Relaxed structures from a DFT study of these cases:
- an In vacancy with added H near the interface of amorphous Al2O3 on amorphous In3GaZn2O8
- an In vacancy near the interface of amorphous Al2O3 on amorphous In3GaZn2O8

They can include metastable forms and reference structures, such as a clean host or a free molecule. Learned potentials proposed many of the starting structures, and made any amorphous part.

A periodic cell (Al52Ga10In29O158Zn20, charge -1), relaxed in r2SCAN:
269
Lattice="11 0 0 0 11 0 0 0 26.1985" pbc="T T T"
O 7.524 9.462 0.246
O 0.361 10.126 0.198
In 8.295 3.518 0.314
In 2.535 3.766 0.63
O 5.571 7.119 0.628
Zn 3.568 0.394 0.788
Zn 6.925 0.223 0.865
O 9.236 5.199 1.001
Ga 5.726 5.228 1.076
In 3.489 7.469 1.112
In 9.393 9.162 1.099
O 5.937 3.182 1.166
O 1.337 7.776 1.177
O 3.844 5.226 1.434
In 0.093 6.072 1.423
Zn 0.03 2.47 1.598
O 9.159 2.283 1.711
O 3.27 9.719 1.737
O 3.267 2.082 1.931
Zn 1.333 9.762 1.962
O 1.019 4.011 2.279
O 9.41 7.524 2.405
O 5.832 0.155 2.461
O 8.811 10.595 2.536
O 0.845 0.836 2.567
Zn 8.447 5.749 2.696
In 5.295 2.162 2.844
O 6.518 5.628 2.788
O 3.922 7.306 3.171
Zn 4.087 5.232 3.44
Ga 10.287 0.144 3.493
Ga 2.306 1.595 3.494
Zn 8.823 2.789 3.52
O 0.548 6.552 3.607
O 0.195 9.483 3.607
In 4.261 9.513 3.58
O 7.127 2.035 3.978
O 9.411 4.55 4.032
Ga 10.163 7.763 4.107
O 4.704 3.594 4.248
O 6.134 8.97 4.209
In 7.234 10.756 4.171
O 3.576 0.463 4.271
In 0.627 4.475 4.325
Zn 2.292 7.169 4.301
O 10.038 1.577 4.577
In 6.388 6.924 4.574
O 2.616 5.328 4.827
O 1.751 2.627 4.917
O 8.51 7.163 4.998
O 2.861 8.815 5.184
Zn 1.095 9.56 5.382
O 8.877 10.213 5.491
In 6.3 2.96 5.686
O 6.825 5.087 5.84
O 10.807 8.131 5.886
O 6.357 0.543 6.015
Zn 4.313 0.56 6.065
In 8.952 5.039 6.083
O 4.97 6.957 6.126
In 3.151 3.963 6.228
O 0.1 4.921 6.311
In 9.222 1.059 6.438
Zn 1.139 1.697 6.584
O 4.511 2.42 6.647
O 8.131 2.987 6.75
In 8.86 8.451 6.806
O 0.989 10.756 6.851
Zn 0.364 6.633 7.102
In 3.821 8.328 7.088
Zn 5.78 5.731 7.38
O 10.534 2.175 7.551
O 4.283 10.335 7.588
O 9.319 6.468 7.669
O 2.132 2.89 7.771
O 7.112 8.76 7.824
O 1.736 7.856 7.863
In 6.431 10.785 8.012
O 4.182 4.772 8.057
Ga 0.919 9.568 8.24
O 8.447 0.467 8.347
In 4.062 2.654 8.741
In 8.073 2.553 8.825
O 10.175 9.228 8.84
O 6.089 1.86 8.921
In 0.436 3.111 9.156
O 6.495 5.899 9.217
O 4.349 7.991 9.153
Zn 8.57 5.677 9.284
O 9.367 3.946 9.701
In 6.539 8.061 9.746
O 1.844 9.729 9.827
Zn 2.242 7.631 9.87
In 4.015 10.067 9.92
O 3.449 1.095 9.951
In 4.551 5.518 10.097
O 6.134 10.153 10.101
In 9.41 0.049 10.184
O 10.987 1.346 10.294
O 1.881 3.904 10.383
O 8.546 7.278 10.415
Ga 10.176 8.11 10.381
O 0.498 6.933 10.611
Zn 1.7 0.544 10.696
O 4.661 3.471 10.702
O 8.073 1.63 10.86
Zn 5.989 1.731 10.891
O 3.106 6.489 11.111
Ga 3.058 3.001 11.629
O 9.961 9.56 11.578
O 6.173 7.28 11.759
In 9.227 2.977 11.915
In 1.429 5.442 11.906
O 3.666 9.92 12.012
Zn 8.015 6.481 12.153
O 2.134 1.555 12.275
O 10.87 4.03 12.408
O 7.975 4.618 12.53
O 5.42 1.326 12.641
O 6.031 8.393 12.72
Zn 5.36 10.365 12.814
O 2.948 4.28 12.912
O 10.043 1.423 13.282
Ga 10.005 9.041 13.362
O 8.736 7.676 13.505
In 2.628 9.11 13.542
Ga 0.897 1.409 13.583
O 0.657 8.308 13.779
Zn 4.077 5.42 13.89
Ga 5.8 2.305 14.114
O 0.884 5.65 14.085
O 3.494 7.283 14.102
O 5.685 4.156 14.162
Al 10.982 4.187 14.15
Al 7.551 4.324 14.227
O 7.658 2.513 14.389
O 1.406 10.841 14.371
In 7.056 8.339 14.575
O 6.253 10.283 14.569
O 0.902 2.828 14.766
O 9.473 9.997 14.858
O 9.433 4.508 14.965
Al 0.752 7.059 15.037
In 9.102 1.142 15.168
O 7.322 5.781 15.358
O 3.04 9.292 15.691
O 5.208 1.593 15.778
O 10.187 7.25 15.907
Al 3.631 7.563 15.914
O 4.057 5.712 16.035
Al 9.011 5.924 15.98
O 5.609 7.636 15.995
Al 6.069 0.038 16.137
Al 1.772 10.465 16.074
O 1.902 6.822 16.32
Al 9.742 8.97 16.311
O 2.926 3.433 16.428
Al 5.778 5.801 16.411
Al 1.227 2.595 16.529
O 8.052 8.518 16.617
O 7.723 0.438 16.69
O 10.345 2.014 16.709
Al 2.428 5.122 16.698
O 1.996 1.027 16.829
Al 4.516 2.84 16.896
O 0.306 9.679 16.9
O 0.577 4.26 17.099
O 5.771 4.11 17.199
O 5.477 9.869 17.352
Al 9.784 3.528 17.455
O 8.885 5.103 17.538
Al 6.524 8.284 17.478
O 8.041 2.841 17.882
O 3.865 7.749 17.897
O 6.631 6.365 17.981
Al 7.265 4.41 18.133
Al 7.883 1.165 18.297
Al 4.1 9.405 18.349
O 2.603 10.231 18.292
O 4.231 1.931 18.379
O 2.527 5.267 18.471
Al 0.848 9.594 18.634
Al 2.55 1.075 18.651
O 1.41 2.502 18.78
Al 2.688 6.939 18.923
Al 1.082 4.334 19.061
O 6.475 0.561 19.199
O 1.305 7.972 19.16
O 6.802 8.543 19.237
O 10.133 9.059 19.243
O 9.299 0.829 19.33
O 10.184 3.453 19.255
Al 10.869 1.797 19.529
O 0.015 5.717 19.499
O 0.735 0.15 19.578
Al 7.198 6.811 19.68
Al 5.058 1.52 19.922
O 7.488 4.716 19.895
Al 10.654 7.421 19.909
Al 9.413 5.021 20.014
O 8.902 6.798 20.058
O 4.537 9.371 20.159
Al 6.378 9.987 20.304
Al 9.478 10.317 20.253
O 3.348 0.889 20.388
O 3.415 6.784 20.531
O 5.865 2.842 20.923
O 1.833 4.273 20.877
O 5.913 6.398 20.861
O 7.972 10.177 21.09
O 0.418 1.876 21.278
Al 6.096 4.65 21.296
Al 4.799 7.771 21.284
Al 0.928 0.163 21.449
O 5.552 0.367 21.416
Al 3.778 10.497 21.484
Al 2.924 5.48 21.598
O 0.141 7.426 21.629
O 2.075 9.826 21.572
O 9.757 4.658 21.727
O 10.395 10.372 21.748
O 6.156 8.762 21.981
Al 1.368 3.071 22.075
O 4.342 4.569 22.19
Al 6.408 1.721 22.254
Al 1.695 8.14 22.394
Al 0.129 5.756 22.553
O 3.616 8.253 22.592
O 8.102 2.157 22.697
Al 7.559 9.502 22.663
O 7.141 4.785 22.819
O 1.907 6.295 22.78
Al 8.706 3.889 22.918
O 2.761 2.381 22.981
O 0.675 4.045 23.312
O 3.951 10.889 23.322
Al 10.46 9.981 23.449
O 0.976 0.404 23.462
Al 4.107 3.403 23.512
O 8.987 8.862 23.49
O 7.021 10.973 23.648
O 5.555 2.378 23.682
Al 2.619 0.852 23.888
O 0.746 8.788 23.877
O 10.09 5.96 23.962
O 4.998 6.388 24.094
Al 8.331 1.218 24.238
Al 6.546 5.712 24.239
Al 4.115 7.847 24.215
Al 5.366 10.736 24.387
Al 9.281 7.375 24.48
O 9.779 0.282 24.576
O 9.279 3.494 24.563
O 7.564 7.064 24.84
O 5.351 9.034 24.834
Al 10.985 4.038 24.915
O 3.981 3.396 25.292
Al 0.475 0.69 25.357
O 2.8 8.027 25.359
O 2.304 0.737 25.576
Al 5.649 2.579 25.61
O 6.566 4.559 25.58
Al 1.008 8.438 25.648
O 7.421 1.754 25.662
O 5.148 0.745 25.836
O 0.35 2.429 25.824
Al 6.539 8.163 25.83
O 10.238 7.84 25.874
O 1.026 5.018 25.978

A periodic cell (Al52Ga10In29O158Zn20, charge -1), relaxed in r2SCAN:
269
Lattice="11 0 0 0 11 0 0 0 26.1985" pbc="T T T"
O 7.532 9.487 0.238
O 0.331 10.081 0.199
In 8.242 3.536 0.37
O 5.531 7.16 0.633
In 2.531 3.735 0.663
Zn 3.595 0.349 0.782
Zn 6.976 0.265 0.839
O 9.208 5.2 1.002
Ga 5.705 5.261 1.065
In 3.449 7.459 1.111
In 9.392 9.131 1.076
O 5.936 3.193 1.159
O 1.301 7.741 1.157
O 3.827 5.216 1.433
In 0.077 6.03 1.409
O 9.143 2.256 1.699
Zn 0.022 2.367 1.651
O 3.249 9.689 1.744
O 3.256 2.032 1.934
Zn 1.311 9.751 1.971
O 1.002 3.949 2.271
O 5.846 0.147 2.415
O 9.415 7.501 2.381
O 8.822 10.562 2.535
O 0.829 0.764 2.624
Zn 8.441 5.735 2.713
In 5.293 2.139 2.821
O 6.509 5.632 2.76
O 3.896 7.268 3.166
Ga 2.312 1.531 3.509
Zn 8.822 2.751 3.515
Zn 4.077 5.2 3.451
Ga 10.247 0.051 3.603
O 0.539 6.49 3.587
O 0.201 9.415 3.617
In 4.23 9.457 3.589
O 7.121 2.004 3.97
O 9.4 4.517 4.022
Ga 10.171 7.718 4.085
In 7.218 10.729 4.134
O 4.686 3.548 4.234
O 6.118 8.95 4.198
O 3.602 0.415 4.279
In 0.613 4.416 4.32
Zn 2.274 7.108 4.303
In 6.383 6.904 4.548
O 10.033 1.568 4.594
O 2.595 5.267 4.83
O 1.745 2.57 4.922
O 8.507 7.133 4.968
O 2.845 8.757 5.178
Zn 1.09 9.502 5.401
O 8.933 10.206 5.41
In 6.28 2.922 5.671
O 6.823 5.04 5.739
O 10.803 8.069 5.871
O 6.416 0.508 6.032
Zn 4.345 0.503 6.076
In 8.933 5.01 6.077
O 4.92 6.876 6.052
In 3.12 3.896 6.24
O 0.079 4.856 6.303
In 9.131 1.056 6.427
Zn 1.09 1.635 6.572
O 4.507 2.363 6.652
O 8.087 2.983 6.788
In 8.873 8.422 6.773
O 1.006 10.697 6.864
Zn 0.345 6.569 7.101
In 3.809 8.246 7.064
Zn 5.728 5.62 7.273
O 10.499 2.09 7.564
O 4.306 10.239 7.559
O 9.339 6.437 7.665
O 7.109 8.703 7.745
O 2.107 2.804 7.774
O 1.714 7.808 7.839
In 6.418 10.702 8.039
O 4.153 4.704 8.054
O 8.416 0.427 8.346
Ga 0.9 9.526 8.257
In 4.028 2.585 8.757
O 10.138 9.175 8.819
In 8.011 2.514 8.856
O 6.056 1.757 8.959
O 6.574 5.781 8.991
O 4.367 7.867 9.108
In 0.42 3.027 9.159
Zn 8.571 5.607 9.257
In 6.5 7.878 9.629
O 9.362 3.874 9.72
Zn 2.099 7.535 9.813
O 1.833 9.641 9.841
O 3.491 0.947 9.902
In 4.016 9.919 9.924
In 4.609 5.494 10.1
O 6.131 9.934 10.105
In 9.414 0.018 10.152
O 0.027 1.26 10.319
O 1.861 3.83 10.383
O 8.399 7.215 10.44
Ga 10.043 8.04 10.353
O 0.341 6.828 10.54
Zn 1.777 0.516 10.724
O 4.63 3.394 10.693
O 8.054 1.577 10.88
Zn 5.924 1.697 10.928
O 2.993 6.445 11.019
O 9.902 9.511 11.534
Ga 3.057 3.062 11.695
O 5.806 6.313 11.655
In 1.369 5.394 11.846
In 9.252 2.915 11.908
O 3.557 10.005 12.021
Zn 7.681 6.364 12.125
O 2.182 1.576 12.309
O 10.955 3.86 12.433
O 5.364 1.361 12.703
O 8.184 4.588 12.651
O 3.058 4.432 12.892
Zn 4.623 5.543 13.121
Zn 5.109 10.466 13.083
O 10.056 1.381 13.307
Ga 9.86 9.028 13.311
O 8.451 7.786 13.36
O 5.16 8.34 13.465
In 2.463 9.251 13.52
Ga 0.902 1.467 13.585
O 0.577 8.339 13.71
O 0.729 5.708 13.942
O 4.019 7.491 13.912
Ga 5.846 2.337 14.148
O 5.797 4.182 14.11
Al 10.961 4.182 14.16
Al 7.638 4.302 14.297
O 1.397 10.903 14.426
O 7.696 2.495 14.473
In 6.97 8.431 14.627
O 6.373 10.443 14.595
O 0.939 2.871 14.781
O 9.459 9.975 14.843
Al 0.663 7.073 14.948
O 9.475 4.471 15.129
In 9.14 1.122 15.199
O 7.353 5.784 15.406
O 3.054 9.293 15.591
O 5.243 1.641 15.82
O 10.16 7.278 15.869
Al 3.732 7.613 15.928
O 4.11 5.811 16.023
O 1.977 6.863 16.043
Al 9.006 5.95 16.063
O 5.644 7.685 16.09
Al 1.825 10.497 16.125
Al 6.131 0.113 16.201
Al 9.748 9.005 16.315
O 2.958 3.489 16.428
Al 5.8 5.83 16.426
Al 1.263 2.648 16.545
Al 2.521 5.194 16.607
O 10.384 2.022 16.723
O 8.076 8.543 16.655
O 7.791 0.442 16.751
O 2.049 1.084 16.818
Al 4.529 2.885 16.918
O 0.323 9.701 16.888
O 0.579 4.313 17.062
O 5.777 4.152 17.219
Al 9.798 3.572 17.387
O 5.494 9.913 17.368
Al 6.567 8.319 17.533
O 8.906 5.163 17.631
O 8.053 2.891 17.852
O 3.82 7.813 17.881
O 6.644 6.396 18.018
Al 7.266 4.448 18.162
O 2.611 10.261 18.207
Al 7.914 1.228 18.327
O 4.245 1.981 18.4
O 2.509 5.36 18.39
Al 4.115 9.451 18.364
Al 2.562 1.121 18.648
Al 0.848 9.639 18.627
O 1.438 2.563 18.744
Al 2.692 6.989 18.947
Al 1.082 4.398 18.992
O 6.491 0.617 19.198
O 10.213 3.496 19.198
O 1.31 8.024 19.155
O 10.136 9.113 19.231
O 9.325 0.883 19.349
O 6.804 8.576 19.28
O 0.784 0.205 19.54
Al 10.894 1.852 19.5
O 0.031 5.781 19.451
Al 7.201 6.832 19.718
Al 5.073 1.572 19.946
O 7.486 4.751 19.917
Al 9.431 5.055 19.938
Al 10.65 7.467 19.9
O 8.911 6.836 20.052
O 4.529 9.405 20.159
Al 6.374 10.04 20.317
Al 9.469 10.36 20.251
O 3.346 0.918 20.377
O 3.417 6.811 20.543
O 1.833 4.322 20.864
O 5.915 6.434 20.898
O 5.874 2.876 20.958
O 7.97 10.232 21.091
O 0.439 1.91 21.249
Al 6.114 4.674 21.328
Al 4.803 7.806 21.309
Al 0.944 0.201 21.432
O 5.551 0.411 21.402
Al 3.782 10.54 21.478
O 9.813 4.66 21.632
Al 2.915 5.514 21.619
O 0.131 7.467 21.618
O 2.08 9.852 21.554
O 10.41 10.405 21.724
O 6.141 8.83 21.996
Al 1.354 3.119 22.059
O 4.334 4.606 22.211
Al 6.461 1.736 22.295
Al 1.682 8.172 22.391
Al 0.08 5.78 22.516
O 3.596 8.268 22.599
O 8.131 2.297 22.685
Al 7.54 9.596 22.676
O 7.155 4.865 22.842
O 1.856 6.311 22.788
O 2.738 2.423 22.993
Al 8.79 4.091 22.964
O 0.618 4.05 23.323
O 3.959 10.929 23.3
O 0.984 0.427 23.439
Al 10.438 10.014 23.425
Al 4.1 3.428 23.519
O 8.96 8.913 23.479
O 7.013 0.096 23.597
O 5.552 2.419 23.69
O 9.803 5.912 23.773
Al 2.622 0.873 23.88
O 0.725 8.816 23.863
O 4.963 6.426 24.11
Al 8.47 1.466 24.249
Al 4.102 7.896 24.227
Al 6.515 5.763 24.25
Al 9.209 7.392 24.427
Al 5.382 10.797 24.365
O 9.796 0.327 24.561
O 9.311 3.373 24.59
O 5.338 9.094 24.831
O 7.512 7.122 24.852
Al 0.043 3.848 24.956
O 3.959 3.396 25.303
Al 0.5 0.617 25.355
O 2.774 8.042 25.355
O 2.322 0.638 25.56
Al 5.638 2.588 25.604
O 6.553 4.606 25.588
Al 0.981 8.417 25.63
O 7.421 1.794 25.656
O 5.149 0.772 25.829
O 10.225 7.785 25.804
Al 6.504 8.214 25.846
O 0.414 2.333 25.873
O 0.987 4.953 25.965

A periodic cell (Al52Ga10In29O158Zn20, charge -1), relaxed in r2SCAN:
269
Lattice="11 0 0 0 11 0 0 0 26.1985" pbc="T T T"
O 7.532 9.467 0.228
O 0.362 10.121 0.185
In 8.28 3.524 0.317
In 2.523 3.764 0.612
O 5.565 7.117 0.609
Zn 3.579 0.399 0.792
Zn 7.011 0.233 0.926
O 9.238 5.207 0.977
Ga 5.713 5.224 1.067
In 3.487 7.47 1.104
In 9.391 9.152 1.095
O 5.934 3.18 1.163
O 1.337 7.772 1.173
O 3.831 5.228 1.409
In 0.094 6.069 1.429
Zn 0.009 2.507 1.591
O 9.141 2.298 1.724
O 3.256 9.722 1.723
O 3.249 2.096 1.915
Zn 1.323 9.762 1.951
O 0.999 4.041 2.269
O 9.356 7.533 2.407
O 5.816 0.166 2.451
O 0.824 0.856 2.532
O 8.762 10.626 2.482
Zn 8.425 5.754 2.667
In 5.273 2.168 2.844
O 6.502 5.622 2.772
O 3.902 7.306 3.161
Ga 10.254 0.179 3.424
Zn 4.042 5.232 3.414
Ga 2.281 1.607 3.473
Zn 8.778 2.804 3.535
O 0.498 6.575 3.604
O 0.131 9.502 3.555
In 4.243 9.518 3.565
O 7.089 2.041 3.991
O 9.377 4.568 4.017
Ga 10.101 7.774 4.113
O 3.558 0.476 4.242
O 4.663 3.603 4.235
O 6.117 8.964 4.167
In 7.194 10.758 4.183
In 0.585 4.491 4.322
Zn 2.259 7.179 4.281
O 9.994 1.565 4.557
In 6.354 6.916 4.561
O 2.566 5.335 4.775
O 1.704 2.634 4.885
O 8.46 7.176 5.012
O 2.828 8.836 5.152
Zn 1.048 9.562 5.315
O 8.818 10.188 5.494
In 6.263 2.986 5.698
O 6.772 5.098 5.843
O 10.76 8.154 5.872
O 6.333 0.523 6.026
Zn 4.295 0.589 6.036
In 8.896 5.07 6.067
O 4.976 7.027 6.126
In 3.128 3.96 6.173
O 0.047 4.92 6.313
In 9.186 1.034 6.415
Zn 1.097 1.69 6.552
O 4.487 2.409 6.639
O 8.127 2.988 6.707
In 8.786 8.47 6.845
O 0.915 10.759 6.769
Zn 0.32 6.65 7.073
In 3.797 8.373 7.057
Zn 5.663 5.74 7.409
O 10.494 2.102 7.58
O 9.291 6.504 7.646
O 4.237 10.403 7.589
O 2.087 2.872 7.724
O 1.706 7.883 7.826
O 4.07 4.788 7.901
O 7.069 8.834 7.952
In 6.377 10.845 8.063
Ga 0.855 9.578 8.167
O 8.408 0.466 8.343
In 4.047 2.822 8.732
In 8.096 2.57 8.781
O 10.125 9.23 8.802
O 6.081 1.906 8.9
In 0.433 3.172 9.082
O 4.259 8.117 9.127
Zn 8.51 5.712 9.242
O 6.489 5.878 9.161
O 9.379 3.989 9.64
Zn 2.349 7.464 9.725
O 1.718 9.943 9.725
In 6.445 8.05 9.826
In 3.841 10.17 9.792
O 3.417 1.285 10.028
In 9.412 0.042 10.142
Ga 10.206 8.091 10.344
O 5.996 10.17 10.269
O 10.847 1.508 10.383
O 1.911 3.827 10.359
O 8.557 7.299 10.403
O 0.559 6.93 10.522
Zn 1.579 0.652 10.668
O 4.771 3.515 10.72
In 4.938 5.579 10.72
O 8.064 1.647 10.84
Zn 6.077 1.973 10.906
O 3.142 6.448 11.091
O 10.008 9.568 11.539
Ga 3.113 2.887 11.561
O 6.117 7.015 11.697
In 9.37 2.932 11.801
In 1.502 5.394 11.84
O 3.58 9.84 11.873
Zn 7.954 6.399 12.062
Zn 5.341 10.545 12.199
O 2.114 1.514 12.291
O 10.914 4.074 12.389
O 8.018 4.528 12.493
O 5.409 1.427 12.626
O 3.057 4.222 12.829
O 10.064 1.429 13.3
Ga 10.027 9.05 13.324
O 8.645 7.754 13.365
In 2.701 9.129 13.537
Ga 0.912 1.374 13.617
O 0.681 8.289 13.727
O 5.714 9.605 13.849
Zn 4.044 5.374 13.932
Al 0.028 4.181 14.128
O 0.999 5.604 14.094
O 3.558 7.282 14.1
Ga 5.822 2.296 14.155
O 5.726 4.156 14.19
Al 7.609 4.288 14.198
O 1.444 10.815 14.398
O 7.662 2.496 14.483
In 7.064 8.136 14.572
O 6.661 10.409 14.695
O 0.924 2.816 14.772
O 9.55 9.988 14.848
O 9.467 4.512 14.921
Al 0.796 7.046 14.985
In 9.123 1.118 15.172
O 7.359 5.801 15.319
O 3.06 9.269 15.705
O 5.212 1.566 15.816
O 10.206 7.231 15.825
Al 3.638 7.547 15.917
O 4.063 5.691 16.037
Al 9.053 5.896 15.966
O 5.628 7.606 16.002
Al 1.795 10.438 16.1
Al 6.113 0.08 16.27
O 1.911 6.818 16.309
Al 9.773 8.946 16.28
O 2.933 3.422 16.436
Al 5.792 5.759 16.4
Al 1.236 2.579 16.536
O 8.084 8.469 16.593
O 10.361 2.003 16.72
Al 2.414 5.111 16.697
O 7.781 0.424 16.753
O 2 1.01 16.85
Al 4.513 2.828 16.921
O 0.322 9.647 16.915
O 0.589 4.249 17.105
O 5.79 4.086 17.199
O 5.493 9.832 17.351
Al 9.802 3.507 17.475
O 8.898 5.079 17.514
Al 6.564 8.255 17.479
O 8.06 2.831 17.918
O 3.883 7.72 17.898
O 6.652 6.338 17.974
Al 7.282 4.399 18.139
O 2.62 10.205 18.29
Al 7.919 1.164 18.351
O 4.236 1.912 18.398
Al 4.113 9.374 18.356
O 2.537 5.255 18.47
Al 0.862 9.578 18.648
Al 2.546 1.05 18.674
O 1.427 2.498 18.795
Al 2.704 6.922 18.932
Al 1.098 4.324 19.073
O 6.483 0.539 19.194
O 1.322 7.955 19.17
O 6.826 8.522 19.233
O 10.201 3.445 19.27
O 10.156 9.052 19.268
O 9.327 0.824 19.373
Al 10.893 1.791 19.549
O 0.026 5.706 19.499
O 0.773 0.149 19.579
Al 7.212 6.787 19.684
Al 5.064 1.496 19.939
O 7.505 4.709 19.899
Al 10.67 7.409 19.919
Al 9.43 5.011 20.03
O 8.917 6.786 20.057
O 4.552 9.347 20.158
Al 6.389 9.959 20.314
Al 9.49 10.301 20.276
O 3.357 0.861 20.404
O 3.429 6.767 20.539
O 5.881 2.819 20.929
O 1.841 4.268 20.887
O 5.923 6.378 20.858
O 7.981 10.165 21.098
O 0.434 1.867 21.291
Al 6.102 4.63 21.302
Al 4.814 7.75 21.293
O 5.563 0.342 21.416
Al 0.947 0.156 21.465
Al 3.787 10.464 21.499
Al 2.936 5.469 21.61
O 0.15 7.407 21.639
O 2.078 9.805 21.57
O 9.767 4.65 21.738
O 10.412 10.366 21.759
O 6.175 8.743 21.974
Al 1.379 3.064 22.088
O 4.354 4.55 22.186
Al 6.422 1.692 22.266
Al 1.702 8.132 22.401
Al 0.143 5.746 22.566
O 3.63 8.261 22.586
O 8.114 2.148 22.693
Al 7.565 9.496 22.676
O 7.147 4.778 22.819
O 1.923 6.291 22.791
Al 8.707 3.878 22.919
O 2.773 2.373 22.983
O 0.683 4.042 23.319
O 3.962 10.882 23.329
O 0.994 0.394 23.463
Al 4.122 3.39 23.514
O 8.996 8.857 23.496
Al 10.469 9.978 23.461
O 7.026 10.979 23.643
O 5.567 2.365 23.684
Al 2.633 0.848 23.898
O 0.751 8.777 23.877
O 10.1 5.944 23.976
O 5.004 6.389 24.06
Al 8.345 1.23 24.247
Al 6.548 5.711 24.235
Al 4.125 7.848 24.212
Al 5.377 10.738 24.402
Al 9.287 7.365 24.484
O 9.791 0.287 24.574
O 9.274 3.478 24.562
O 7.567 7.062 24.834
O 5.364 9.031 24.823
Al 10.973 4.055 24.915
O 3.987 3.392 25.288
Al 0.482 0.696 25.364
O 2.805 8.027 25.35
O 2.306 0.747 25.582
Al 5.646 2.559 25.618
O 6.564 4.562 25.577
Al 1.012 8.432 25.648
O 7.428 1.746 25.672
O 5.144 0.747 25.836
O 0.348 2.439 25.823
Al 6.546 8.164 25.829
O 10.243 7.833 25.875
O 1.026 5.028 25.969
